Relaxed structures from a DFT study of XeF2 adsorbed on Si0.5Ge0.5(100)-(2×1), with one H on each dimer atom

They can include metastable forms and reference structures, such as a clean host or a free molecule. Learned potentials proposed many of the starting structures, and made any amorphous part.

A slab (F2Ge28H24Si28Xe), relaxed in r2SCAN+rVV10 with the first 32 atoms held:
83
Lattice="11.0667 0 0 0 11.0667 0 0 0 32" pbc="T T F"
H 3.598 0.842 5.015
H 9.121 0.841 5.006
H 4.704 1.916 5.021
H 10.257 1.954 5.036
H 0.807 3.582 5.037
H 6.372 3.599 5.017
H 1.93 4.685 5.029
H 7.483 4.721 5.046
H 9.133 6.326 5.044
H 3.584 6.371 5
H 4.724 7.489 5.036
H 10.237 7.505 5.044
H 0.831 9.102 5.049
H 6.342 9.119 5.042
H 1.928 10.234 5.017
H 7.467 10.225 5.018
Ge 2.767 0 5.959
Ge 8.3 0 5.959
Si 0 2.767 5.959
Ge 5.533 2.767 5.959
Ge 2.767 5.533 5.959
Si 8.3 5.533 5.959
Si 0 8.3 5.959
Si 5.533 8.3 5.959
Si 1.383 1.383 7.343
Ge 6.917 1.383 7.343
Si 4.15 4.15 7.343
Ge 9.683 4.15 7.343
Si 1.383 6.917 7.343
Si 6.917 6.917 7.343
Ge 4.15 9.683 7.343
Ge 9.683 9.683 7.343
Si 2.724 2.807 8.675
Si 0.05 5.512 8.703
Ge 5.533 5.533 8.721
Ge 2.754 8.278 8.742
Si 8.258 8.303 8.688
Si 5.55 11.046 8.714
Ge 11.064 0.046 8.76
Ge 8.333 2.74 8.786
Ge 4.119 1.383 9.984
Ge 9.665 6.901 9.986
Si 1.37 4.13 10.136
Si 6.934 4.162 10.059
Si 1.394 9.702 10.055
Si 9.716 1.399 10.23
Ge 4.16 6.916 10.222
Ge 6.905 9.665 10.17
Ge 5.534 2.776 11.363
Si 8.28 5.543 11.356
Ge 11.054 8.323 11.361
Si 2.768 11.056 11.355
Si 0.038 2.766 11.58
Ge 2.729 5.492 11.622
Si 5.535 8.303 11.64
Ge 8.341 11.059 11.634
Si 1.459 1.288 12.821
Si 6.989 6.838 12.843
Si 4.08 9.773 12.837
Ge 6.828 1.437 12.928
Ge 4.227 4.076 12.95
Ge 9.633 4.238 12.851
Ge 1.285 6.986 12.93
Si 9.781 9.608 12.908
Si 4.997 0.453 14.108
Ge 3.263 2.175 14.14
Si 6.069 5.071 14.108
Si 10.52 6.055 14.132
Ge 8.796 7.785 14.117
Ge 2.26 8.878 14.12
Si 0.507 10.594 14.069
Ge 7.78 3.32 14.156
F 2.733 5.528 15.195
H 5.348 0.04 15.499
H 5.741 5.482 15.507
H 10.841 5.661 15.536
H 8.37 8.155 15.547
H 0.162 11.006 15.463
H 2.837 2.501 15.583
H 8.187 2.979 15.6
H 2.659 8.553 15.571
Xe 2.782 5.514 17.211
F 2.833 5.499 19.199

A slab (F2Ge28H24Si28Xe), relaxed in r2SCAN+rVV10 with the first 32 atoms held:
83
Lattice="11.0667 0 0 0 11.0667 0 0 0 32" pbc="T T F"
H 3.598 0.842 5.015
H 9.121 0.841 5.006
H 4.704 1.916 5.021
H 10.257 1.954 5.036
H 0.807 3.582 5.037
H 6.372 3.599 5.017
H 1.93 4.685 5.029
H 7.483 4.721 5.046
H 9.133 6.326 5.044
H 3.584 6.371 5
H 4.724 7.489 5.036
H 10.237 7.505 5.044
H 0.831 9.102 5.049
H 6.342 9.119 5.042
H 1.928 10.234 5.017
H 7.467 10.225 5.018
Ge 2.767 0 5.959
Ge 8.3 0 5.959
Si 0 2.767 5.959
Ge 5.533 2.767 5.959
Ge 2.767 5.533 5.959
Si 8.3 5.533 5.959
Si 0 8.3 5.959
Si 5.533 8.3 5.959
Si 1.383 1.383 7.343
Ge 6.917 1.383 7.343
Si 4.15 4.15 7.343
Ge 9.683 4.15 7.343
Si 1.383 6.917 7.343
Si 6.917 6.917 7.343
Ge 4.15 9.683 7.343
Ge 9.683 9.683 7.343
Si 2.727 2.807 8.675
Si 0.05 5.514 8.703
Ge 5.533 5.531 8.721
Ge 2.752 8.278 8.742
Si 8.258 8.305 8.688
Si 5.551 11.047 8.714
Ge 11.062 0.046 8.759
Ge 8.333 2.739 8.787
Ge 4.123 1.385 9.986
Ge 9.666 6.905 9.985
Si 1.369 4.13 10.134
Si 6.933 4.159 10.06
Si 1.391 9.701 10.055
Si 9.714 1.397 10.231
Ge 4.161 6.917 10.22
Ge 6.907 9.668 10.171
Si 8.28 5.545 11.347
Si 2.767 11.057 11.346
Ge 5.54 2.771 11.374
Ge 11.05 8.328 11.37
Si 0.038 2.766 11.575
Ge 2.73 5.492 11.619
Si 5.535 8.304 11.636
Ge 8.34 11.059 11.642
Si 1.461 1.288 12.812
Ge 9.634 4.243 12.838
Si 6.988 6.835 12.834
Si 4.076 9.775 12.824
Ge 1.285 6.989 12.932
Si 9.778 9.61 12.926
Ge 6.833 1.434 12.952
Ge 4.227 4.073 12.953
Si 4.985 0.446 14.109
Ge 3.256 2.174 14.147
Si 6.068 5.078 14.113
Si 10.521 6.049 14.133
Ge 8.79 7.775 14.119
Ge 2.266 8.881 14.124
Si 0.515 10.601 14.071
Ge 7.788 3.334 14.157
H 5.73 5.496 15.506
H 10.853 5.644 15.53
H 8.335 8.117 15.545
H 0.192 11.043 15.458
H 5.305 11.059 15.493
H 2.824 2.511 15.582
H 8.236 3.03 15.595
H 2.673 8.546 15.568
Xe 8.237 0.059 17.076
F 6.793 1.44 17.085
F 9.679 9.744 17.123

A slab (F2Ge28H24Si28Xe), relaxed in r2SCAN+rVV10 with the first 32 atoms held:
83
Lattice="11.0667 0 0 0 11.0667 0 0 0 32" pbc="T T F"
H 3.598 0.842 5.015
H 9.121 0.841 5.006
H 4.704 1.916 5.021
H 10.257 1.954 5.036
H 0.807 3.582 5.037
H 6.372 3.599 5.017
H 1.93 4.685 5.029
H 7.483 4.721 5.046
H 9.133 6.326 5.044
H 3.584 6.371 5
H 4.724 7.489 5.036
H 10.237 7.505 5.044
H 0.831 9.102 5.049
H 6.342 9.119 5.042
H 1.928 10.234 5.017
H 7.467 10.225 5.018
Ge 2.767 0 5.959
Ge 8.3 0 5.959
Si 0 2.767 5.959
Ge 5.533 2.767 5.959
Ge 2.767 5.533 5.959
Si 8.3 5.533 5.959
Si 0 8.3 5.959
Si 5.533 8.3 5.959
Si 1.383 1.383 7.343
Ge 6.917 1.383 7.343
Si 4.15 4.15 7.343
Ge 9.683 4.15 7.343
Si 1.383 6.917 7.343
Si 6.917 6.917 7.343
Ge 4.15 9.683 7.343
Ge 9.683 9.683 7.343
Si 2.726 2.807 8.675
Si 0.05 5.515 8.703
Ge 5.533 5.533 8.721
Ge 2.751 8.278 8.742
Si 8.258 8.304 8.689
Si 5.552 11.046 8.714
Ge 11.063 0.045 8.761
Ge 8.333 2.738 8.786
Ge 4.123 1.386 9.983
Ge 9.667 6.904 9.987
Si 1.369 4.13 10.134
Si 6.933 4.159 10.057
Si 1.392 9.701 10.056
Si 9.714 1.397 10.231
Ge 4.16 6.919 10.219
Ge 6.907 9.668 10.171
Si 8.28 5.541 11.347
Si 2.772 11.057 11.346
Ge 5.539 2.772 11.37
Ge 11.05 8.329 11.372
Si 0.037 2.767 11.575
Ge 2.729 5.493 11.619
Si 5.534 8.305 11.636
Ge 8.34 11.06 11.643
Si 1.463 1.289 12.807
Ge 9.632 4.24 12.843
Si 6.987 6.833 12.829
Si 4.079 9.776 12.83
Ge 6.83 1.436 12.947
Ge 1.286 6.99 12.934
Si 9.777 9.613 12.93
Ge 4.227 4.074 12.95
Si 4.988 0.45 14.113
Ge 3.255 2.175 14.144
Si 6.067 5.079 14.111
Si 10.523 6.048 14.135
Ge 8.79 7.77 14.114
Ge 2.268 8.881 14.127
Si 0.52 10.602 14.067
Ge 7.783 3.33 14.162
H 5.314 0.009 15.5
H 5.727 5.5 15.502
H 10.853 5.645 15.533
H 8.321 8.099 15.539
H 0.208 11.055 15.453
H 2.82 2.514 15.578
H 8.218 3.016 15.601
H 2.672 8.548 15.57
F 7.042 1.223 17.114
F 9.923 9.521 17.073
Xe 8.482 10.906 17.069

A slab (F2Ge28H24Si28Xe), relaxed in r2SCAN+rVV10 with the first 32 atoms held:
83
Lattice="11.0667 0 0 0 11.0667 0 0 0 32" pbc="T T F"
H 3.598 0.842 5.015
H 9.121 0.841 5.006
H 4.704 1.916 5.021
H 10.257 1.954 5.036
H 0.807 3.582 5.037
H 6.372 3.599 5.017
H 1.93 4.685 5.029
H 7.483 4.721 5.046
H 9.133 6.326 5.044
H 3.584 6.371 5
H 4.724 7.489 5.036
H 10.237 7.505 5.044
H 0.831 9.102 5.049
H 6.342 9.119 5.042
H 1.928 10.234 5.017
H 7.467 10.225 5.018
Ge 2.767 0 5.959
Ge 8.3 0 5.959
Si 0 2.767 5.959
Ge 5.533 2.767 5.959
Ge 2.767 5.533 5.959
Si 8.3 5.533 5.959
Si 0 8.3 5.959
Si 5.533 8.3 5.959
Si 1.383 1.383 7.343
Ge 6.917 1.383 7.343
Si 4.15 4.15 7.343
Ge 9.683 4.15 7.343
Si 1.383 6.917 7.343
Si 6.917 6.917 7.343
Ge 4.15 9.683 7.343
Ge 9.683 9.683 7.343
Si 2.724 2.807 8.677
Si 0.047 5.515 8.699
Ge 5.544 5.511 8.721
Ge 2.747 8.299 8.739
Si 8.255 8.306 8.691
Si 5.553 11.042 8.719
Ge 0.02 0.037 8.762
Ge 8.314 2.745 8.782
Ge 4.117 1.381 9.988
Ge 9.662 6.899 9.983
Si 1.364 4.133 10.129
Si 6.909 4.129 10.102
Si 1.427 9.725 10.102
Si 9.705 1.391 10.179
Ge 4.172 6.93 10.167
Ge 6.908 9.668 10.184
Si 2.815 0.028 11.43
Ge 5.499 2.724 11.436
Si 8.273 5.537 11.353
Ge 11.055 8.329 11.356
Si 11.054 2.766 11.529
Ge 8.361 0.017 11.619
Ge 2.732 5.543 11.56
Si 5.518 8.281 11.621
Si 1.37 1.302 12.793
Ge 9.622 4.233 12.841
Si 6.993 6.836 12.836
Ge 4.214 4.163 12.916
Ge 1.294 6.998 12.912
Si 9.779 9.605 12.898
Si 4.106 9.742 12.884
Ge 6.859 1.418 12.981
Si 6.069 5.09 14.122
Si 10.544 6.036 14.113
Ge 8.818 7.765 14.108
Ge 2.255 8.876 14.148
Si 0.491 10.587 14.079
Ge 2.757 2.682 14.156
Ge 7.78 3.333 14.18
H 6.853 9.685 14.157
Si 5.788 10.732 14.194
F 3.885 1.522 14.887
H 2.054 3.313 15.371
H 5.713 5.505 15.509
H 10.894 5.627 15.505
H 8.409 8.118 15.544
H 0.126 11.01 15.461
H 8.2 3.017 15.623
H 2.622 8.512 15.593
F 5.548 10.908 15.764
Xe 2.621 0.282 17.869
